Relaxed point defects in InN (F-43m)

Each is one defect in a periodic cell, named by the atoms that it adds and removes. Nearby atoms may have rearranged, and its site needn't be the most stable one. Unless it was free, the lattice is the bulk crystal's, which may come from another functional.

One interstitial H atom (HIn27N27, charge +1), loosely relaxed in r2SCAN:
55
Lattice="-7.4985 0 7.4985 0 7.4985 7.4985 -7.4985 7.4985 0" pbc="T T T"
In -2.495 5.005 2.514
In -0.151 2.566 2.566
In -4.935 7.35 2.565
N -3.748 3.749 3.754
N -6.271 6.217 3.767
N -8.779 8.725 3.767
In -2.496 2.51 5.007
In -4.987 5.003 5.005
In -7.508 7.488 5.002
In -5.016 9.98 4.992
N -6.274 3.763 6.221
N -8.763 6.234 6.234
N -11.236 8.722 6.222
N -6.259 8.737 6.244
N -3.74 6.256 6.256
N -8.741 11.256 6.256
In -4.94 2.56 7.354
In -7.51 5.004 7.486
In -9.994 7.486 7.486
In -5.008 7.498 7.496
In -0.015 7.481 7.477
In -7.499 9.988 7.496
In -2.527 10.002 7.49
In -9.981 12.513 7.504
In -4.996 12.469 7.49
N -8.779 3.766 8.728
N -11.233 6.219 8.728
N -6.26 6.243 8.736
N -8.754 8.736 8.736
N -3.755 8.747 8.746
N -11.256 11.239 8.724
N -6.25 11.24 8.746
N -8.72 13.775 8.767
N -13.644 8.856 8.874
H -13.043 9.457 9.468
In -5.017 4.993 9.975
In -7.5 7.497 9.986
In -2.527 7.492 9.998
In -10.005 9.979 9.975
In -4.999 9.997 9.996
In -7.504 12.469 9.998
N -11.256 8.729 11.24
N -6.252 8.745 11.24
N -13.764 11.239 11.239
N -8.773 11.232 11.23
N -11.262 13.723 11.231
N -8.741 6.256 11.259
In -9.981 7.507 12.512
In -4.996 7.491 12.466
In -7.506 10.001 12.465
In -14.989 12.512 12.511
In -10.009 12.486 12.482
N -11.261 11.234 13.724
N -8.721 8.769 13.775
N -13.726 13.772 13.774
